Relaxed surfaces of SnNb2O6 (C2/c)

Miller indices refer to the conventional cell with roughly a = 17.1 Å, b = 4.9 Å, c = 5.6 Å, beta = 90.8°. A slab's termination, or an adsorbate's site, needn't be the most stable one. Unless it was free, the lattice is the bulk crystal's, which may come from another functional.

A (100) slab (8 Nb, 24 O and 4 Sn atoms), relaxed in r2SCAN:
36
Lattice="4.8917 0 0 0 5.5863 0 0 0 30.885" pbc="T T F"
O 0.077 0.472 7.381
O 4.815 3.265 7.381
Nb 3.818 1.708 8.201
Nb 1.074 4.501 8.201
O 2.467 0.369 8.343
O 2.424 3.162 8.343
O 4.462 1.856 9.95
O 0.429 4.649 9.95
Sn 1.125 0.989 11.155
Sn 3.767 3.782 11.155
O 4.517 0.067 12.412
O 0.374 2.86 12.412
O 2.627 1.893 13.602
O 2.265 4.686 13.602
Nb 3.716 0.487 14.066
Nb 1.176 3.28 14.066
O 0.288 1.456 14.92
O 4.603 4.249 14.92
O 2.734 0.291 15.965
O 2.157 3.084 15.965
Nb 1.27 1.261 16.819
Nb 3.622 4.054 16.819
O 4.711 2.648 17.283
O 0.181 5.441 17.283
O 2.072 1.68 18.473
O 2.82 4.473 18.473
Sn 3.571 0.758 19.73
Sn 1.321 3.551 19.73
O 2.875 2.685 20.935
O 2.016 5.478 20.935
O 0.022 1.379 22.542
O 4.87 4.172 22.542
Nb 1.372 0.039 22.684
Nb 3.519 2.832 22.684
O 2.523 1.276 23.504
O 2.369 4.069 23.504
